Relaxed structures from a DFT study of C on As's site at the Ga core of the perfect 60° dislocation in GaAs (F-43m)

They can include metastable forms and reference structures, such as a clean host or a free molecule. Learned potentials proposed many of the starting structures, and made any amorphous part.

The host after the guest has left (288 As and 288 Ga atoms), relaxed in r2SCAN:
576
Lattice="18.9511 -19.7375 -0.8986 22.6495 19.7375 0.508 0 0 16.0337" pbc="T T T"
As 24.791 -0.438 -0.212
As 23.013 -3.713 0.015
Ga 18.337 -2.88 0.002
Ga 25.317 -2.871 0.018
Ga 23.178 -6.174 0.142
As 16.101 -3.753 0.089
As 20.648 -16.856 0.212
Ga 23.03 -16.023 0.209
As 23.19 -13.557 0.238
As 25.605 -10.276 0.233
Ga 20.927 -9.452 0.224
As 20.872 -6.993 0.165
As 27.95 -6.925 0.207
Ga 16.268 -6.192 0.226
As 30.313 -3.45 0.163
Ga 16.127 -16.027 0.268
As 16.275 -13.575 0.328
Ga 25.555 -12.766 0.254
Ga 18.581 -12.737 0.267
As 18.622 -10.283 0.269
Ga 27.951 -9.443 0.272
Ga 30.29 -6.001 0.266
Ga 14.069 -9.476 0.388
As 14.012 -7.055 0.393
Ga 11.645 -3.017 0.42
As 11.139 -0.642 0.388
As 11.785 -10.281 0.514
Ga 32.822 -2.773 0.483
Ga 9.474 -6.366 0.626
As 33.404 -0.316 0.602
Ga 29.964 0.976 0.575
As 7.16 -7.043 0.733
As 9.471 -3.984 0.748
As 40.436 -0.438 0.664
Ga 35.904 0.466 0.672
As 36.454 2.882 0.834
Ga 5.17 -2.854 0.88
Ga 32.131 3.969 0.942
Ga 1.207 0.447 1.05
Ga 34.442 7.053 0.955
As 5.713 -0.438 1.075
Ga 8.139 0.332 1.07
As 8.825 2.744 1.141
As 32.133 6.36 1.059
Ga 29.811 10.287 1.175
As 29.874 3.256 1.286
Ga 11.36 3.449 1.268
As 11.316 6 1.253
Ga 13.652 6.919 1.33
Ga 27.544 7.11 1.285
As 13.656 9.441 1.275
As 27.512 9.523 1.285
Ga 16.001 10.264 1.349
As 16.062 12.753 1.349
Ga 25.328 13.594 1.348
Ga 25.455 3.736 1.416
As 18.406 6.15 1.414
As 25.31 6.186 1.369
Ga 20.712 6.98 1.413
As 20.669 9.442 1.382
Ga 22.973 10.28 1.36
As 23.026 12.738 1.384
Ga 18.422 13.552 1.396
As 25.502 16.045 1.423
As 14.448 -0.544 1.548
As 16.255 2.833 1.468
As 23.215 2.863 1.524
Ga 18.558 3.684 1.501
As 18.618 16.018 1.453
Ga 20.995 16.862 1.465
Ga 16.677 0.385 1.673
As 21.363 -0.441 1.762
As 28.358 -0.324 1.816
Ga 23.618 0.423 1.758
As 19.521 -3.716 2.028
Ga 21.796 -2.881 1.99
As 26.607 -3.648 2.065
Ga 14.933 -2.929 2.075
Ga 28.944 -2.746 2.089
Ga 19.54 -16.017 2.222
Ga 22.041 -12.731 2.243
As 22.093 -10.266 2.231
Ga 24.424 -9.451 2.227
As 17.421 -7.011 2.231
As 24.389 -6.975 2.163
Ga 19.699 -6.169 2.162
Ga 26.715 -6.129 2.186
As 17.199 -16.879 2.258
As 19.71 -13.56 2.264
Ga 15.185 -12.721 2.348
As 29.117 -10.321 2.295
Ga 17.484 -9.456 2.279
As 31.47 -6.893 2.302
As 15.199 -10.289 2.378
Ga 12.87 -6.263 2.416
Ga 33.847 -6.132 2.443
As 12.75 -3.851 2.403
Ga 10.637 -9.518 2.544
As 34.002 -3.641 2.482
As 10.613 -7.12 2.603
Ga 36.44 -2.867 2.558
As 36.954 -0.431 2.665
Ga 39.353 0.428 2.667
Ga 33.002 0.799 2.703
Ga 6.073 -6.204 2.762
Ga 8.461 -3.093 2.795
As 6.159 -3.773 2.859
Ga 35.473 3.814 2.862
As 35.537 6.231 2.946
As 2.277 -0.413 3.046
As 33.14 3.163 2.978
As 9.052 -0.727 3.096
Ga 4.656 0.439 3.078
As 5.208 2.866 3.109
Ga 7.657 3.621 3.14
Ga 30.985 7.112 3.095
As 7.761 6.112 3.164
Ga 10.14 6.888 3.236
As 30.965 9.516 3.153
As 12.67 2.704 3.311
Ga 28.728 3.947 3.293
As 28.698 6.349 3.277
Ga 12.486 10.314 3.258
Ga 26.386 10.323 3.303
As 26.421 12.755 3.34
Ga 13.149 0.234 3.431
Ga 14.99 3.633 3.428
As 14.879 6.12 3.358
As 21.881 6.16 3.425
Ga 17.207 6.962 3.403
Ga 24.16 7.004 3.377
As 17.179 9.44 3.363
As 24.111 9.456 3.359
Ga 19.508 10.26 3.385
As 19.571 12.726 3.397
Ga 21.9 13.562 3.397
Ga 24.433 16.892 3.442
As 19.769 2.856 3.531
As 26.581 2.929 3.453
Ga 22.043 3.704 3.509
As 22.097 16.021 3.458
As 17.899 -0.446 3.726
Ga 20.159 0.409 3.723
Ga 27.089 0.527 3.719
As 24.858 -0.416 3.788
As 23.021 -3.702 4.023
Ga 18.337 -2.88 4.01
Ga 25.326 -2.856 4.024
As 16.101 -3.753 4.098
As 20.647 -16.855 4.218
Ga 23.029 -16.022 4.215
As 23.19 -13.556 4.246
As 25.606 -10.275 4.241
Ga 20.929 -9.448 4.233
As 20.876 -6.988 4.174
As 27.953 -6.923 4.214
Ga 16.268 -6.193 4.235
Ga 23.183 -6.166 4.151
As 30.317 -3.448 4.181
Ga 16.126 -16.027 4.275
As 16.275 -13.575 4.338
Ga 25.555 -12.765 4.262
Ga 18.582 -12.735 4.276
As 18.624 -10.281 4.278
Ga 27.952 -9.442 4.28
Ga 30.294 -6.001 4.276
Ga 14.068 -9.476 4.399
As 14.011 -7.056 4.403
Ga 11.645 -3.018 4.429
As 11.14 -0.644 4.396
As 11.783 -10.283 4.526
Ga 32.838 -2.779 4.472
Ga 9.473 -6.367 4.635
As 7.161 -7.048 4.74
As 40.428 -0.436 4.659
As 33.47 -0.339 4.735
Ga 35.936 0.458 4.696
As 9.47 -3.985 4.757
As 36.454 2.88 4.848
Ga 5.172 -2.854 4.888
Ga 34.443 7.051 4.979
As 5.717 -0.439 5.082
Ga 8.141 0.331 5.078
Ga 1.203 0.447 5.051
As 8.826 2.744 5.149
Ga 32.114 3.982 5.078
As 32.128 6.368 5.079
As 29.89 3.127 5.237
Ga 29.812 10.281 5.183
Ga 11.36 3.449 5.277
As 11.316 6 5.261
Ga 13.652 6.919 5.338
Ga 27.55 7.102 5.295
As 13.656 9.441 5.283
As 27.514 9.517 5.295
As 18.405 6.148 5.422
As 25.31 6.193 5.384
Ga 20.711 6.98 5.424
As 20.668 9.441 5.391
Ga 16 10.266 5.356
Ga 22.972 10.279 5.37
As 23.027 12.737 5.392
As 16.061 12.757 5.353
Ga 18.421 13.553 5.4
Ga 25.328 13.595 5.36
As 25.503 16.045 5.431
As 16.254 2.833 5.477
As 23.207 2.862 5.535
Ga 18.557 3.683 5.509
Ga 25.439 3.747 5.454
As 18.617 16.02 5.453
Ga 20.994 16.864 5.469
As 14.445 -0.544 5.557
Ga 16.674 0.384 5.681
Ga 23.633 0.423 5.745
As 21.373 -0.438 5.764
As 28.277 -0.36 5.791
As 19.522 -3.715 6.036
Ga 21.798 -2.879 5.997
As 26.606 -3.655 6.073
Ga 14.932 -2.929 6.084
Ga 28.952 -2.772 6.128
Ga 30.254 0.909 6.112
Ga 19.539 -16.017 6.229
As 22.094 -10.265 6.239
Ga 24.424 -9.451 6.235
As 17.422 -7.011 6.239
As 24.389 -6.975 6.171
Ga 19.7 -6.168 6.17
Ga 26.716 -6.135 6.196
As 17.2 -16.878 6.266
As 19.71 -13.56 6.273
Ga 22.041 -12.73 6.251
As 29.117 -10.32 6.303
Ga 17.484 -9.456 6.288
As 31.473 -6.892 6.311
Ga 15.182 -12.723 6.359
As 15.199 -10.291 6.388
Ga 12.869 -6.264 6.425
As 12.749 -3.852 6.412
Ga 33.85 -6.128 6.451
As 34.006 -3.639 6.489
Ga 10.636 -9.518 6.556
As 10.612 -7.121 6.612
Ga 36.446 -2.87 6.562
As 36.981 -0.439 6.68
Ga 39.367 0.425 6.673
Ga 6.072 -6.206 6.769
Ga 8.46 -3.094 6.804
Ga 32.561 0.751 6.803
As 6.157 -3.774 6.868
Ga 35.469 3.799 6.884
As 2.282 -0.411 7.045
As 33.181 3.092 7.018
As 35.54 6.219 6.96
As 9.05 -0.727 7.105
Ga 4.659 0.44 7.081
As 5.209 2.867 7.115
Ga 7.657 3.622 7.147
Ga 30.989 7.117 7.118
As 7.761 6.113 7.172
Ga 10.141 6.889 7.244
As 30.962 9.518 7.166
As 12.669 2.704 7.32
Ga 28.761 3.913 7.265
As 28.71 6.321 7.275
Ga 12.487 10.314 7.267
Ga 26.388 10.316 7.314
As 26.421 12.751 7.35
Ga 13.146 0.233 7.44
Ga 14.99 3.633 7.437
As 14.878 6.119 7.367
As 21.88 6.16 7.435
Ga 17.206 6.96 7.411
Ga 24.158 7.008 7.391
As 17.179 9.438 7.368
As 24.109 9.459 7.37
Ga 19.507 10.26 7.392
As 19.571 12.726 7.402
Ga 21.899 13.562 7.403
Ga 24.433 16.895 7.447
As 19.766 2.857 7.541
As 26.598 2.915 7.461
Ga 22.039 3.703 7.523
As 22.099 16.021 7.461
As 17.9 -0.447 7.731
Ga 20.161 0.41 7.725
Ga 27.052 0.497 7.748
As 24.829 -0.432 7.799
As 23.018 -3.707 8.032
Ga 18.336 -2.88 8.017
Ga 25.324 -2.868 8.036
As 16.1 -3.754 8.105
As 20.652 -16.854 8.224
Ga 23.031 -16.021 8.222
As 25.608 -10.273 8.249
Ga 20.929 -9.45 8.241
As 20.875 -6.99 8.182
As 27.958 -6.921 8.224
Ga 16.267 -6.193 8.243
Ga 23.182 -6.17 8.16
As 30.339 -3.44 8.2
Ga 16.127 -16.031 8.288
As 16.276 -13.578 8.347
As 23.192 -13.555 8.254
Ga 25.556 -12.764 8.27
Ga 18.581 -12.737 8.285
As 18.624 -10.282 8.286
Ga 27.954 -9.44 8.288
Ga 30.3 -5.996 8.286
Ga 14.067 -9.479 8.408
As 14.011 -7.057 8.411
Ga 11.644 -3.018 8.437
As 11.138 -0.644 8.406
As 11.782 -10.288 8.535
Ga 32.877 -2.748 8.493
Ga 9.471 -6.368 8.644
As 7.159 -7.048 8.749
As 40.458 -0.44 8.656
As 33.533 -0.329 8.717
Ga 35.936 0.446 8.698
As 9.469 -3.986 8.766
Ga 5.168 -2.852 8.896
As 36.465 2.87 8.863
Ga 34.438 7.044 8.989
As 5.709 -0.437 9.091
Ga 8.136 0.332 9.087
Ga 1.219 0.447 9.053
Ga 32.127 3.964 9.062
As 32.127 6.355 9.096
As 8.824 2.744 9.157
As 29.898 3.103 9.249
Ga 29.809 10.282 9.193
Ga 11.359 3.449 9.285
As 11.315 6 9.27
Ga 13.651 6.919 9.346
Ga 27.559 7.074 9.3
As 13.656 9.44 9.292
As 27.518 9.497 9.298
As 18.404 6.15 9.431
As 25.311 6.185 9.39
Ga 20.71 6.981 9.433
As 20.666 9.444 9.4
Ga 16.002 10.262 9.361
Ga 22.969 10.282 9.38
As 16.066 12.748 9.356
As 23.023 12.741 9.402
Ga 18.424 13.55 9.407
Ga 25.325 13.601 9.365
As 25.498 16.051 9.44
As 16.254 2.833 9.486
As 23.214 2.86 9.541
Ga 18.557 3.684 9.52
Ga 25.452 3.738 9.465
As 18.626 16.015 9.456
Ga 21.002 16.862 9.474
As 14.447 -0.544 9.565
Ga 16.676 0.384 9.688
As 21.361 -0.442 9.77
As 28.29 -0.36 9.797
Ga 23.617 0.419 9.758
As 19.519 -3.717 10.043
Ga 21.794 -2.882 10.005
As 26.606 -3.657 10.084
Ga 14.932 -2.93 10.092
Ga 28.951 -2.771 10.134
Ga 30.297 0.876 10.124
Ga 19.547 -16.016 10.237
As 22.094 -10.266 10.248
Ga 24.425 -9.452 10.243
As 17.42 -7.013 10.247
As 24.389 -6.977 10.18
Ga 19.698 -6.171 10.178
Ga 26.716 -6.136 10.205
As 17.216 -16.878 10.272
As 19.714 -13.559 10.28
Ga 22.044 -12.73 10.259
As 29.117 -10.321 10.312
Ga 17.482 -9.458 10.295
As 31.475 -6.894 10.32
Ga 15.179 -12.728 10.366
As 15.198 -10.294 10.396
Ga 12.868 -6.264 10.433
As 12.749 -3.852 10.42
Ga 33.856 -6.143 10.453
As 34.033 -3.666 10.486
Ga 10.634 -9.52 10.563
As 10.611 -7.122 10.62
Ga 36.466 -2.873 10.569
As 37.051 -0.449 10.651
Ga 39.405 0.424 10.666
Ga 6.07 -6.203 10.777
Ga 8.46 -3.092 10.812
Ga 32.617 0.703 10.779
As 6.156 -3.772 10.875
Ga 35.454 3.789 10.888
As 33.167 3.073 11.025
As 35.538 6.211 10.968
As 9.05 -0.726 11.113
As 2.271 -0.409 11.063
Ga 4.651 0.44 11.095
As 5.206 2.866 11.125
Ga 30.985 7.115 11.124
Ga 7.655 3.621 11.156
As 7.76 6.112 11.18
As 30.96 9.517 11.174
As 12.669 2.704 11.328
Ga 28.781 3.882 11.304
As 28.713 6.298 11.284
Ga 10.14 6.888 11.253
Ga 12.487 10.313 11.275
Ga 26.385 10.321 11.308
Ga 13.148 0.234 11.448
Ga 14.99 3.634 11.446
As 14.879 6.12 11.375
As 21.881 6.159 11.442
Ga 17.206 6.964 11.421
Ga 24.161 7.003 11.397
As 17.177 9.442 11.38
As 24.11 9.456 11.375
Ga 19.506 10.263 11.403
As 19.568 12.73 11.415
As 26.419 12.754 11.351
Ga 21.896 13.567 11.415
As 19.77 2.857 11.549
As 26.604 2.901 11.469
Ga 22.046 3.702 11.531
As 22.093 16.027 11.476
Ga 24.429 16.897 11.46
As 17.898 -0.447 11.74
Ga 20.158 0.409 11.735
Ga 27.043 0.476 11.748
As 24.816 -0.436 11.8
As 23.012 -3.712 12.039
Ga 18.336 -2.88 12.026
Ga 25.316 -2.872 12.043
As 16.1 -3.754 12.114
As 20.649 -16.855 12.237
Ga 23.029 -16.023 12.234
Ga 20.928 -9.451 12.249
As 20.872 -6.992 12.19
As 27.958 -6.921 12.233
Ga 23.178 -6.173 12.168
As 30.348 -3.439 12.2
Ga 16.134 -16.03 12.289
As 23.191 -13.556 12.263
Ga 25.556 -12.765 12.279
Ga 18.583 -12.737 12.292
As 18.623 -10.283 12.294
As 25.607 -10.275 12.258
Ga 27.954 -9.44 12.297
Ga 16.266 -6.194 12.251
Ga 30.301 -5.992 12.292
As 16.281 -13.578 12.353
Ga 14.065 -9.479 12.414
As 14.01 -7.058 12.419
Ga 11.645 -3.017 12.445
As 11.139 -0.642 12.412
As 11.781 -10.288 12.542
Ga 32.905 -2.779 12.48
As 33.691 -0.404 12.624
Ga 9.472 -6.366 12.65
As 40.43 -0.433 12.688
Ga 36.028 0.431 12.66
As 7.159 -7.044 12.756
As 9.47 -3.984 12.773
Ga 5.168 -2.853 12.905
As 36.48 2.866 12.858
Ga 34.432 7.043 12.991
As 5.71 -0.438 13.1
Ga 8.137 0.332 13.095
Ga 1.202 0.448 13.077
Ga 32.094 3.96 13.052
As 32.122 6.352 13.101
As 8.824 2.744 13.166
Ga 29.809 10.287 13.198
As 29.872 3.107 13.32
Ga 11.359 3.449 13.294
As 11.315 6.001 13.278
Ga 27.547 7.1 13.284
As 13.656 9.441 13.301
As 27.512 9.516 13.294
As 18.406 6.15 13.439
As 25.314 6.179 13.395
Ga 13.652 6.919 13.355
Ga 20.712 6.98 13.44
As 20.668 9.443 13.407
Ga 16 10.267 13.375
Ga 22.972 10.282 13.385
As 23.024 12.74 13.409
As 16.06 12.756 13.374
Ga 18.419 13.555 13.422
Ga 25.327 13.596 13.373
As 25.5 16.047 13.448
As 16.255 2.834 13.493
Ga 18.558 3.684 13.526
Ga 25.469 3.728 13.478
As 18.618 16.022 13.481
Ga 20.993 16.867 13.492
As 14.448 -0.543 13.574
As 23.222 2.862 13.551
Ga 16.677 0.385 13.698
As 21.361 -0.441 13.78
As 28.25 -0.382 13.777
Ga 23.617 0.421 13.764
Ga 21.795 -2.882 14.014
As 19.519 -3.717 14.052
As 26.592 -3.67 14.089
Ga 14.934 -2.928 14.1
Ga 28.928 -2.767 14.108
Ga 30.285 0.825 14.138
Ga 19.542 -16.018 14.25
As 24.383 -6.984 14.187
Ga 19.698 -6.171 14.186
Ga 26.707 -6.144 14.211
As 17.203 -16.878 14.285
As 19.71 -13.561 14.29
Ga 22.041 -12.733 14.268
As 22.091 -10.269 14.256
As 29.117 -10.32 14.321
Ga 17.483 -9.458 14.303
Ga 24.421 -9.457 14.251
As 17.42 -7.013 14.255
As 31.472 -6.893 14.329
Ga 15.181 -12.727 14.37
As 15.198 -10.294 14.402
Ga 12.871 -6.26 14.44
As 12.751 -3.848 14.428
Ga 33.848 -6.13 14.475
As 34.005 -3.643 14.526
Ga 32.625 0.672 14.513
Ga 10.638 -9.511 14.568
As 10.614 -7.115 14.627
Ga 36.441 -2.87 14.592
As 36.98 -0.438 14.708
Ga 39.365 0.427 14.709
Ga 6.072 -6.204 14.786
Ga 8.46 -3.093 14.82
As 6.157 -3.772 14.883
Ga 35.454 3.79 14.874
As 33.181 3.031 14.977
As 35.539 6.211 14.967
As 9.051 -0.726 15.121
As 2.274 -0.411 15.073
Ga 4.654 0.439 15.103
As 5.207 2.866 15.134
Ga 30.983 7.132 15.123
Ga 7.656 3.621 15.165
As 7.76 6.112 15.189
As 30.965 9.532 15.18
As 12.67 2.705 15.337
Ga 28.766 4.001 15.291
As 28.688 6.39 15.289
Ga 10.14 6.888 15.261
Ga 12.486 10.314 15.283
Ga 26.388 10.315 15.32
As 14.879 6.12 15.384
As 21.884 6.158 15.449
Ga 17.207 6.962 15.429
Ga 24.163 7.006 15.399
As 17.179 9.44 15.388
As 24.11 9.457 15.382
Ga 19.508 10.262 15.411
As 19.569 12.729 15.423
As 26.421 12.751 15.361
Ga 21.898 13.564 15.423
Ga 13.148 0.234 15.456
As 26.634 2.895 15.479
Ga 14.991 3.634 15.454
Ga 22.044 3.7 15.535
As 22.095 16.024 15.485
Ga 24.431 16.894 15.468
As 19.769 2.857 15.556
Ga 20.162 0.41 15.746
Ga 27.024 0.432 15.748
As 17.902 -0.446 15.75
